Relaxed structures from a DFT study of W(CO)6 adsorbed on bare Co(0001)

They can include metastable forms and reference structures, such as a clean host or a free molecule. Learned potentials proposed many of the starting structures, and made any amorphous part.

A slab (C6Co64O6W, net moment 114.5 μB), relaxed in r2SCAN+rVV10 with the first 32 atoms held:
77
Lattice="9.8533 0 0 -4.9267 8.5332 0 0 0 27" pbc="T T F"
Co 0 1.422 5
Co 2.463 1.422 5
Co 4.927 1.422 5
Co 7.39 1.422 5
Co -1.232 3.555 5
Co 1.232 3.555 5
Co 3.695 3.555 5
Co 6.158 3.555 5
Co -2.463 5.689 5
Co 0 5.689 5
Co 2.463 5.689 5
Co 4.927 5.689 5
Co -3.695 7.822 5
Co -1.232 7.822 5
Co 1.232 7.822 5
Co 3.695 7.822 5
Co 1.232 0.711 7.001
Co 3.695 0.711 7.001
Co 6.158 0.711 7.001
Co 8.622 0.711 7.001
Co 0 2.844 7.001
Co 2.463 2.844 7.001
Co 4.927 2.844 7.001
Co 7.39 2.844 7.001
Co -1.232 4.978 7.001
Co 1.232 4.978 7.001
Co 3.695 4.978 7.001
Co 6.158 4.978 7.001
Co -2.463 7.111 7.001
Co 0 7.111 7.001
Co 2.463 7.111 7.001
Co 4.927 7.111 7.001
Co 2.419 1.434 9.041
Co 4.884 1.442 9.048
Co 7.355 1.444 9.047
Co 6.117 3.583 9.047
Co -2.511 5.721 9.045
Co 3.665 7.847 9.039
Co -0.031 1.455 9.09
Co -1.263 3.573 9.061
Co 1.174 3.571 9.055
Co 3.654 3.589 9.062
Co -0.04 5.731 9.057
Co 2.437 5.701 9.052
Co 4.873 5.714 9.092
Co -3.735 7.844 9.076
Co -1.266 7.832 9.092
Co 1.181 7.84 9.064
Co 2.437 2.867 10.937
Co -1.264 4.988 10.94
Co 1.2 4.998 10.936
Co 2.425 7.134 10.938
Co 6.14 0.741 10.964
Co 8.576 0.706 10.966
Co 3.651 0.754 10.965
Co 4.899 2.848 10.962
Co 7.342 2.868 10.962
Co 6.153 4.999 10.967
Co 1.213 0.754 11.078
Co -0.045 2.895 11.07
Co 3.638 4.969 11.075
Co -2.482 7.11 11.078
Co 0.001 7.123 11.076
Co 4.866 7.132 11.073
C 0.661 1.407 12.693
C 4.6 6.32 12.699
C -1.646 7.269 12.697
O 0.257 2.414 13.214
O 3.931 5.442 13.187
O -0.572 7.133 13.222
W -3.744 7.837 13.373
C 2.337 0.409 14.597
C -3.377 6.294 14.607
C 4.573 8.305 14.579
O 8.629 0.043 15.27
O 2.989 1.031 15.302
O 6.676 5.418 15.314

A slab (C6Co64O6W, net moment 114.5 μB), relaxed in r2SCAN+rVV10 with the first 32 atoms held:
77
Lattice="9.8533 0 0 -4.9267 8.5332 0 0 0 27" pbc="T T F"
Co 0 1.422 5
Co 2.463 1.422 5
Co 4.927 1.422 5
Co 7.39 1.422 5
Co -1.232 3.555 5
Co 1.232 3.555 5
Co 3.695 3.555 5
Co 6.158 3.555 5
Co -2.463 5.689 5
Co 0 5.689 5
Co 2.463 5.689 5
Co 4.927 5.689 5
Co -3.695 7.822 5
Co -1.232 7.822 5
Co 1.232 7.822 5
Co 3.695 7.822 5
Co 1.232 0.711 7.001
Co 3.695 0.711 7.001
Co 6.158 0.711 7.001
Co 8.622 0.711 7.001
Co 0 2.844 7.001
Co 2.463 2.844 7.001
Co 4.927 2.844 7.001
Co 7.39 2.844 7.001
Co -1.232 4.978 7.001
Co 1.232 4.978 7.001
Co 3.695 4.978 7.001
Co 6.158 4.978 7.001
Co -2.463 7.111 7.001
Co 0 7.111 7.001
Co 2.463 7.111 7.001
Co 4.927 7.111 7.001
Co 7.361 1.446 9.039
Co 1.188 3.565 9.042
Co 3.653 3.574 9.047
Co 6.124 3.575 9.047
Co 4.886 5.714 9.048
Co -3.742 7.852 9.044
Co -0.039 1.443 9.076
Co 2.43 1.431 9.091
Co 4.878 1.439 9.063
Co -1.261 3.586 9.092
Co -2.494 5.704 9.062
Co -0.057 5.702 9.055
Co 2.423 5.721 9.062
Co 1.206 7.833 9.052
Co 3.642 7.845 9.091
Co -1.27 7.862 9.057
Co 6.121 0.732 10.937
Co 1.205 4.996 10.937
Co -2.494 7.118 10.94
Co -0.03 7.128 10.936
Co 7.345 2.837 10.966
Co 2.421 2.884 10.964
Co 4.909 2.872 10.964
Co 3.668 4.978 10.962
Co 6.112 4.999 10.963
Co 4.923 7.129 10.967
Co 1.216 0.707 11.075
Co 3.697 0.72 11.073
Co 8.562 0.729 11.071
Co -0.017 2.882 11.082
Co -1.275 5.025 11.072
Co 2.408 7.099 11.074
C 2.053 0.856 12.693
C -0.567 3.531 12.698
C 3.37 8.446 12.695
O 3.126 0.714 13.22
O -0.974 4.534 13.224
O 2.7 7.568 13.181
W -0.043 1.418 13.373
C 8.276 1.876 14.587
C 1.114 2.504 14.612
C -4.598 8.39 14.579
O 7.407 2.139 15.283
O 1.771 3.107 15.328
O 5.461 7.497 15.265

A slab (C6Co64O6W, net moment 114.7 μB), relaxed in r2SCAN+rVV10 with the first 32 atoms held:
77
Lattice="9.8533 0 0 -4.9267 8.5332 0 0 0 27" pbc="T T F"
Co 0 1.422 5
Co 2.463 1.422 5
Co 4.927 1.422 5
Co 7.39 1.422 5
Co -1.232 3.555 5
Co 1.232 3.555 5
Co 3.695 3.555 5
Co 6.158 3.555 5
Co -2.463 5.689 5
Co 0 5.689 5
Co 2.463 5.689 5
Co 4.927 5.689 5
Co -3.695 7.822 5
Co -1.232 7.822 5
Co 1.232 7.822 5
Co 3.695 7.822 5
Co 1.232 0.711 7.001
Co 3.695 0.711 7.001
Co 6.158 0.711 7.001
Co 8.622 0.711 7.001
Co 0 2.844 7.001
Co 2.463 2.844 7.001
Co 4.927 2.844 7.001
Co 7.39 2.844 7.001
Co -1.232 4.978 7.001
Co 1.232 4.978 7.001
Co 3.695 4.978 7.001
Co 6.158 4.978 7.001
Co -2.463 7.111 7.001
Co 0 7.111 7.001
Co 2.463 7.111 7.001
Co 4.927 7.111 7.001
Co 2.426 1.43 9.038
Co 4.907 1.434 9.033
Co 7.364 1.443 9.043
Co 3.67 3.584 9.038
Co 6.129 3.58 9.034
Co -1.268 7.836 9.034
Co 1.201 7.835 9.043
Co -0.021 1.445 9.061
Co -1.267 3.591 9.082
Co 1.184 3.583 9.054
Co -2.492 5.706 9.098
Co -0.048 5.702 9.082
Co 2.434 5.696 9.061
Co 4.883 5.726 9.101
Co -3.749 7.843 9.1
Co 3.681 7.831 9.078
Co 3.704 0.732 10.926
Co 4.914 2.826 10.925
Co 2.449 2.853 10.909
Co 6.155 0.713 10.97
Co 8.593 0.715 10.958
Co 1.205 0.787 11.022
Co -0.046 2.87 11.028
Co 7.355 2.852 10.969
Co 6.115 4.937 11.024
Co 1.188 5.006 11.026
Co 3.617 4.963 11.022
Co -0.024 7.139 10.969
Co 2.447 7.135 10.958
Co -2.45 7.17 11.023
Co -1.27 5.001 11.202
Co 4.949 7.099 11.198
C 0.006 4.267 12.45
C 4.888 5.29 12.756
C -3.38 8.053 12.755
O 1.433 0.678 13.094
O 3.829 4.808 13.095
W -3.102 6.058 13.254
O 0.252 4.129 13.598
C 7.117 4.22 14.115
C -1.331 6.676 14.11
O 7.28 3.211 14.621
O -0.376 7.048 14.612
C 5.766 6.624 14.907
O 5.156 6.974 15.809

A slab (C6Co64O6W, net moment 114.5 μB), relaxed in r2SCAN+rVV10 with the first 32 atoms held:
77
Lattice="9.8533 0 0 -4.9267 8.5332 0 0 0 27" pbc="T T F"
Co 0 1.422 5
Co 2.463 1.422 5
Co 4.927 1.422 5
Co 7.39 1.422 5
Co -1.232 3.555 5
Co 1.232 3.555 5
Co 3.695 3.555 5
Co 6.158 3.555 5
Co -2.463 5.689 5
Co 0 5.689 5
Co 2.463 5.689 5
Co 4.927 5.689 5
Co -3.695 7.822 5
Co -1.232 7.822 5
Co 1.232 7.822 5
Co 3.695 7.822 5
Co 1.232 0.711 7.001
Co 3.695 0.711 7.001
Co 6.158 0.711 7.001
Co 8.622 0.711 7.001
Co 0 2.844 7.001
Co 2.463 2.844 7.001
Co 4.927 2.844 7.001
Co 7.39 2.844 7.001
Co -1.232 4.978 7.001
Co 1.232 4.978 7.001
Co 3.695 4.978 7.001
Co 6.158 4.978 7.001
Co -2.463 7.111 7.001
Co 0 7.111 7.001
Co 2.463 7.111 7.001
Co 4.927 7.111 7.001
Co -0.021 1.431 9.045
Co -1.272 3.573 9.037
Co 3.678 3.573 9.04
Co 6.136 3.581 9.047
Co -2.494 5.715 9.031
Co -1.265 7.846 9.037
Co 2.433 1.429 9.053
Co 4.914 1.443 9.09
Co 7.356 1.427 9.078
Co 1.203 3.582 9.052
Co -0.019 5.707 9.055
Co 2.415 5.699 9.05
Co 4.897 5.728 9.069
Co -3.751 7.84 9.1
Co 3.661 7.833 9.097
Co 1.202 7.865 9.054
Co -0.045 2.874 10.929
Co 2.459 2.856 10.923
Co -0.036 7.141 10.943
Co 1.252 0.749 11.026
Co 3.694 0.714 11.021
Co 8.609 0.763 11.028
Co 4.92 2.903 11.018
Co 7.364 2.855 10.968
Co -1.27 4.996 10.951
Co 3.708 5.002 10.958
Co 6.128 5.015 10.964
Co -2.471 7.103 10.952
Co 2.38 7.087 10.993
Co 1.18 4.939 11.053
Co 6.169 0.723 11.243
Co 4.889 7.157 11.167
C 4.938 1.488 12.459
C 0.032 0.079 12.624
C 2.315 6.132 12.697
O 1.06 0.577 13.078
O 1.81 5.086 13.054
W 2.998 8.052 13.239
O 4.658 1.696 13.586
C 7.984 1.383 14.069
C 1.36 7.855 14.447
O 7.985 2.423 14.544
C 4.064 7.173 14.685
O 0.469 7.705 15.141
O 4.705 6.649 15.476

A slab (C6Co64O6W, net moment 114.5 μB), relaxed in r2SCAN+rVV10 with the first 32 atoms held:
77
Lattice="9.8533 0 0 -4.9267 8.5332 0 0 0 27" pbc="T T F"
Co 0 1.422 5
Co 2.463 1.422 5
Co 4.927 1.422 5
Co 7.39 1.422 5
Co -1.232 3.555 5
Co 1.232 3.555 5
Co 3.695 3.555 5
Co 6.158 3.555 5
Co -2.463 5.689 5
Co 0 5.689 5
Co 2.463 5.689 5
Co 4.927 5.689 5
Co -3.695 7.822 5
Co -1.232 7.822 5
Co 1.232 7.822 5
Co 3.695 7.822 5
Co 1.232 0.711 7.001
Co 3.695 0.711 7.001
Co 6.158 0.711 7.001
Co 8.622 0.711 7.001
Co 0 2.844 7.001
Co 2.463 2.844 7.001
Co 4.927 2.844 7.001
Co 7.39 2.844 7.001
Co -1.232 4.978 7.001
Co 1.232 4.978 7.001
Co 3.695 4.978 7.001
Co 6.158 4.978 7.001
Co -2.463 7.111 7.001
Co 0 7.111 7.001
Co 2.463 7.111 7.001
Co 4.927 7.111 7.001
Co 4.89 5.711 9.04
Co -1.286 7.829 9.032
Co 3.66 7.839 9.039
Co 1.198 7.855 9.036
Co -0.02 1.43 9.069
Co 2.415 1.447 9.082
Co 7.355 1.442 9.071
Co 4.88 1.452 9.072
Co -1.286 3.558 9.055
Co 1.188 3.594 9.055
Co 3.675 3.57 9.053
Co 6.128 3.558 9.08
Co -2.513 5.725 9.058
Co -0.035 5.699 9.054
Co 2.412 5.701 9.057
Co -3.722 7.867 9.116
Co -1.282 4.985 10.937
Co -0.01 7.129 10.927
Co 3.69 0.683 10.978
Co 6.117 0.725 10.982
Co 8.621 0.723 10.977
Co -0.04 2.834 10.956
Co 2.421 2.929 10.985
Co 3.677 5.001 10.951
Co 6.106 4.963 10.963
Co -2.487 7.084 11.048
Co 2.433 7.136 10.955
Co 4.869 7.132 10.968
Co 4.864 2.829 11.07
Co 7.36 2.841 11.112
Co 1.167 5.041 11.069
Co 1.243 0.73 11.195
C 1.718 3.433 12.732
C -2.57 8.491 12.66
C 7.46 2.785 12.851
O 1.004 4.341 13.096
O -2.627 7.356 13.115
W 3.107 1.915 13.183
C 4.584 0.764 14.015
O 7.521 2.742 13.999
C 4.151 3.429 14.057
O 5.401 0.135 14.508
O 4.727 4.273 14.573
C 1.956 1.694 14.81
O 1.256 1.574 15.707

A slab (C6Co64O6W, net moment 114.4 μB), relaxed in r2SCAN+rVV10 with the first 32 atoms held:
77
Lattice="9.8533 0 0 -4.9267 8.5332 0 0 0 27" pbc="T T F"
Co 0 1.422 5
Co 2.463 1.422 5
Co 4.927 1.422 5
Co 7.39 1.422 5
Co -1.232 3.555 5
Co 1.232 3.555 5
Co 3.695 3.555 5
Co 6.158 3.555 5
Co -2.463 5.689 5
Co 0 5.689 5
Co 2.463 5.689 5
Co 4.927 5.689 5
Co -3.695 7.822 5
Co -1.232 7.822 5
Co 1.232 7.822 5
Co 3.695 7.822 5
Co 1.232 0.711 7.001
Co 3.695 0.711 7.001
Co 6.158 0.711 7.001
Co 8.622 0.711 7.001
Co 0 2.844 7.001
Co 2.463 2.844 7.001
Co 4.927 2.844 7.001
Co 7.39 2.844 7.001
Co -1.232 4.978 7.001
Co 1.232 4.978 7.001
Co 3.695 4.978 7.001
Co 6.158 4.978 7.001
Co -2.463 7.111 7.001
Co 0 7.111 7.001
Co 2.463 7.111 7.001
Co 4.927 7.111 7.001
Co -0.028 1.444 9.044
Co 7.338 1.445 9.026
Co -1.265 3.572 9.041
Co 1.198 3.574 9.045
Co 2.431 5.709 9.036
Co 2.429 1.43 9.066
Co 4.884 1.436 9.068
Co 3.657 3.576 9.051
Co 6.115 3.59 9.076
Co -2.521 5.704 9.068
Co -0.044 5.73 9.065
Co 4.901 5.704 9.084
Co -3.743 7.846 9.051
Co -1.251 7.849 9.079
Co 1.192 7.833 9.093
Co 3.655 7.841 9.069
Co -1.264 4.978 10.949
Co 1.198 4.968 10.94
Co -2.482 7.146 10.944
Co 1.175 0.727 10.983
Co 6.17 0.757 10.979
Co 8.591 0.764 10.969
Co -0.028 2.86 10.97
Co 2.434 2.859 10.973
Co 4.898 2.862 10.97
Co 7.367 2.865 10.958
Co 3.64 4.996 10.963
Co 2.411 7.098 11.044
Co 4.923 7.128 11.047
Co 3.661 0.746 11.087
Co 6.147 4.984 11.105
Co -0.041 7.096 11.092
C 3.862 0.868 12.817
C 5.101 6.33 12.803
C 1.673 7.083 12.816
O 5.864 5.477 13.186
O 0.565 6.829 13.211
W 3.631 7.825 13.215
C 0.245 0.352 14.028
O 4.006 0.94 13.955
C 7.503 0.821 14.06
O 1.05 0.98 14.546
O 6.969 1.684 14.589
C 3.442 6.766 14.9
O 3.327 6.106 15.828

A slab (C6Co64O6W, net moment 101.6 μB), relaxed in rev-vdW-DF2 with the first 32 atoms held:
77
Lattice="9.8918 0 0 -4.9459 8.5665 0 0 0 27.1053" pbc="T T F"
Co 0 1.428 5.019
Co 2.473 1.428 5.019
Co 4.946 1.428 5.019
Co 7.419 1.428 5.019
Co -1.237 3.569 5.019
Co 1.237 3.569 5.019
Co 3.709 3.569 5.019
Co 6.182 3.569 5.019
Co -2.473 5.711 5.019
Co 0 5.711 5.019
Co 2.473 5.711 5.019
Co 4.946 5.711 5.019
Co -3.709 7.853 5.019
Co -1.237 7.853 5.019
Co 1.237 7.853 5.019
Co 3.709 7.853 5.019
Co 1.237 0.714 7.028
Co 3.709 0.714 7.028
Co 6.182 0.714 7.028
Co 8.656 0.714 7.028
Co 0 2.855 7.028
Co 2.473 2.855 7.028
Co 4.946 2.855 7.028
Co 7.419 2.855 7.028
Co -1.237 4.997 7.028
Co 1.237 4.997 7.028
Co 3.709 4.997 7.028
Co 6.182 4.997 7.028
Co -2.473 7.139 7.028
Co 0 7.139 7.028
Co 2.473 7.139 7.028
Co 4.946 7.139 7.028
Co -3.706 7.851 9.039
Co 0.008 1.43 9.075
Co 2.468 1.415 9.054
Co 4.945 1.426 9.059
Co 7.423 1.423 9.059
Co -1.223 3.563 9.069
Co 1.228 3.562 9.058
Co 3.712 3.58 9.068
Co 6.187 3.571 9.058
Co -2.475 5.721 9.054
Co 0.006 5.722 9.058
Co 2.487 5.702 9.058
Co 4.943 5.712 9.077
Co -1.231 7.844 9.076
Co 1.231 7.844 9.069
Co 3.727 7.85 9.055
Co 3.713 0.735 10.991
Co 6.191 0.727 10.993
Co 8.636 0.706 10.99
Co 4.955 2.842 10.993
Co 2.489 2.857 10.968
Co 7.404 2.856 10.993
Co -1.241 4.985 10.967
Co 1.238 4.997 10.964
Co 6.203 4.983 10.991
Co 2.467 7.151 10.968
Co 1.243 0.738 11.079
Co -0.014 2.884 11.063
Co 3.695 4.971 11.063
Co -2.455 7.119 11.077
Co 0.034 7.136 11.067
Co 4.924 7.134 11.081
C 0.707 1.38 12.694
C 4.644 6.339 12.69
C -1.635 7.302 12.694
O 0.299 2.408 13.198
O 3.968 5.472 13.206
O -0.532 7.151 13.184
W -3.706 7.859 13.366
C 2.396 0.407 14.594
C -3.327 6.302 14.6
C 4.646 8.306 14.6
O 3.051 1.035 15.304
O -3.117 5.422 15.313
O 3.781 8.563 15.317

A slab (C6Co64O6W, net moment 103.6 μB), relaxed in vdW-DF2 with the first 32 atoms held:
77
Lattice="10.2031 0 0 -5.1016 8.8362 0 0 0 27.9585" pbc="T T F"
Co 0 1.472 5.178
Co 2.55 1.472 5.178
Co 5.102 1.472 5.178
Co 7.652 1.472 5.178
Co -1.276 3.681 5.178
Co 1.276 3.681 5.178
Co 3.826 3.681 5.178
Co 6.377 3.681 5.178
Co -2.55 5.891 5.178
Co 0 5.891 5.178
Co 2.55 5.891 5.178
Co 5.102 5.891 5.178
Co -3.826 8.1 5.178
Co -1.276 8.1 5.178
Co 1.276 8.1 5.178
Co 3.826 8.1 5.178
Co 1.276 0.736 7.249
Co 3.826 0.736 7.249
Co 6.377 0.736 7.249
Co 8.928 0.736 7.249
Co 0 2.945 7.249
Co 2.55 2.945 7.249
Co 5.102 2.945 7.249
Co 7.652 2.945 7.249
Co -1.276 5.155 7.249
Co 1.276 5.155 7.249
Co 3.826 5.155 7.249
Co 6.377 5.155 7.249
Co -2.55 7.363 7.249
Co 0 7.363 7.249
Co 2.55 7.363 7.249
Co 5.102 7.363 7.249
Co 5.104 1.467 9.344
Co 7.661 1.467 9.334
Co -1.262 3.669 9.346
Co 1.271 3.67 9.332
Co 3.838 3.677 9.333
Co 6.386 3.684 9.342
Co 0.005 5.897 9.335
Co 2.562 5.884 9.321
Co 1.274 8.09 9.347
Co 2.537 1.445 9.353
Co 0.022 1.465 9.373
Co -2.552 5.91 9.351
Co 5.115 5.91 9.371
Co -3.832 8.089 9.408
Co -1.276 8.085 9.379
Co 3.862 8.085 9.355
Co 8.908 0.723 11.309
Co 3.832 0.765 11.329
Co 6.39 0.75 11.324
Co 5.115 2.942 11.338
Co 7.642 2.942 11.335
Co 2.583 2.957 11.294
Co -1.281 5.133 11.295
Co 1.295 5.145 11.285
Co 3.83 5.115 11.319
Co 6.395 5.144 11.334
Co 2.543 7.366 11.306
Co -0.009 2.982 11.377
Co 0.056 7.344 11.381
Co 1.274 0.774 11.514
Co -2.526 7.337 11.506
Co 5.067 7.322 11.639
C 0.945 1.492 13.249
C 4.286 6.809 13.159
C -1.593 7.568 13.206
O -0.456 7.306 13.547
O 0.5 2.536 13.658
W -3.515 8.298 13.906
O 3.697 6.412 14.096
C -3.39 6.538 14.997
C 2.873 0.461 15.103
C -4.973 8.772 15.32
O 6.86 5.559 15.605
O 3.639 1.052 15.74
O 9.561 0.204 16.131

A slab (C6Co64O6W, net moment 101.9 μB), relaxed in rev-vdW-DF2 with the first 32 atoms held:
77
Lattice="9.8918 0 0 -4.9459 8.5665 0 0 0 27.1053" pbc="T T F"
Co 0 1.428 5.019
Co 2.473 1.428 5.019
Co 4.946 1.428 5.019
Co 7.419 1.428 5.019
Co -1.237 3.569 5.019
Co 1.237 3.569 5.019
Co 3.709 3.569 5.019
Co 6.182 3.569 5.019
Co -2.473 5.711 5.019
Co 0 5.711 5.019
Co 2.473 5.711 5.019
Co 4.946 5.711 5.019
Co -3.709 7.853 5.019
Co -1.237 7.853 5.019
Co 1.237 7.853 5.019
Co 3.709 7.853 5.019
Co 1.237 0.714 7.028
Co 3.709 0.714 7.028
Co 6.182 0.714 7.028
Co 8.656 0.714 7.028
Co 0 2.855 7.028
Co 2.473 2.855 7.028
Co 4.946 2.855 7.028
Co 7.419 2.855 7.028
Co -1.237 4.997 7.028
Co 1.237 4.997 7.028
Co 3.709 4.997 7.028
Co 6.182 4.997 7.028
Co -2.473 7.139 7.028
Co 0 7.139 7.028
Co 2.473 7.139 7.028
Co 4.946 7.139 7.028
Co 1.223 3.579 9.048
Co -1.254 7.836 9.04
Co 0.013 1.409 9.066
Co 2.465 1.428 9.072
Co 4.941 1.427 9.067
Co 7.421 1.429 9.067
Co -1.25 3.555 9.057
Co 3.722 3.562 9.06
Co 6.186 3.55 9.069
Co -2.479 5.715 9.056
Co 0.005 5.703 9.064
Co 2.461 5.702 9.065
Co 4.947 5.711 9.056
Co -3.702 7.865 9.098
Co 1.238 7.856 9.053
Co 3.71 7.85 9.06
Co 3.732 0.68 11
Co 6.18 0.711 11.006
Co 8.672 0.698 11.005
Co -0.009 2.83 10.972
Co 2.461 2.929 11.001
Co -1.249 4.985 10.968
Co 3.731 5.013 10.986
Co 6.156 4.968 10.984
Co -2.477 7.083 11.046
Co 0.017 7.149 10.963
Co 2.475 7.149 10.99
Co 4.926 7.148 10.995
Co 4.918 2.833 11.06
Co 7.421 2.844 11.109
Co 1.205 5.04 11.063
Co 1.282 0.728 11.163
C -2.492 8.541 12.594
C 1.882 3.507 12.741
C 7.567 2.813 12.845
O 1.209 4.458 13.105
O -2.587 7.397 13.068
W 3.201 1.925 13.201
O 7.657 2.791 14
C 4.631 0.753 14.101
C 4.215 3.403 14.172
O 5.42 0.116 14.644
C 1.977 1.659 14.772
O 4.777 4.227 14.752
O 1.23 1.504 15.636

A slab (C6Co64O6W, net moment 104.1 μB), relaxed in vdW-DF2 with the first 32 atoms held:
77
Lattice="10.2031 0 0 -5.1016 8.8362 0 0 0 27.9585" pbc="T T F"
Co 0 1.472 5.178
Co 2.55 1.472 5.178
Co 5.102 1.472 5.178
Co 7.652 1.472 5.178
Co -1.276 3.681 5.178
Co 1.276 3.681 5.178
Co 3.826 3.681 5.178
Co 6.377 3.681 5.178
Co -2.55 5.891 5.178
Co 0 5.891 5.178
Co 2.55 5.891 5.178
Co 5.102 5.891 5.178
Co -3.826 8.1 5.178
Co -1.276 8.1 5.178
Co 1.276 8.1 5.178
Co 3.826 8.1 5.178
Co 1.276 0.736 7.249
Co 3.826 0.736 7.249
Co 6.377 0.736 7.249
Co 8.928 0.736 7.249
Co 0 2.945 7.249
Co 2.55 2.945 7.249
Co 5.102 2.945 7.249
Co 7.652 2.945 7.249
Co -1.276 5.155 7.249
Co 1.276 5.155 7.249
Co 3.826 5.155 7.249
Co 6.377 5.155 7.249
Co -2.55 7.363 7.249
Co 0 7.363 7.249
Co 2.55 7.363 7.249
Co 5.102 7.363 7.249
Co 1.277 3.682 9.317
Co -2.55 5.892 9.345
Co -0.001 5.889 9.341
Co 2.558 5.889 9.341
Co -1.272 8.1 9.336
Co 1.283 8.101 9.335
Co 3.832 8.095 9.338
Co 0.035 1.456 9.355
Co 2.546 1.46 9.412
Co 5.094 1.48 9.36
Co 7.663 1.486 9.355
Co -1.29 3.671 9.35
Co 3.836 3.667 9.366
Co 6.392 3.664 9.372
Co 5.11 5.886 9.352
Co -3.817 8.122 9.375
Co 6.386 0.73 11.317
Co 8.925 0.716 11.314
Co 0.011 2.954 11.291
Co 6.377 5.146 11.34
Co -1.27 5.168 11.335
Co 1.276 5.163 11.317
Co 3.83 5.152 11.347
Co 5.106 7.336 11.337
Co -2.534 7.355 11.334
Co 0.004 7.359 11.322
Co 2.552 7.356 11.327
Co 3.853 0.719 11.4
Co 5.074 2.942 11.403
Co 2.52 2.982 11.375
Co 7.667 2.943 11.513
Co 1.283 0.715 11.644
C 0.639 0.346 13.265
C 7.909 2.848 13.281
W 3.407 2.079 13.709
C 4.858 0.621 14.084
C 1.94 3.524 14.057
O 0.17 0.096 14.302
O 8.084 2.764 14.422
O 1.165 4.291 14.455
O 0.532 8.697 14.493
C 4.67 3.394 14.556
O 5.372 4.191 15.028
C 2.723 1.383 15.517
O 2.332 0.972 16.522
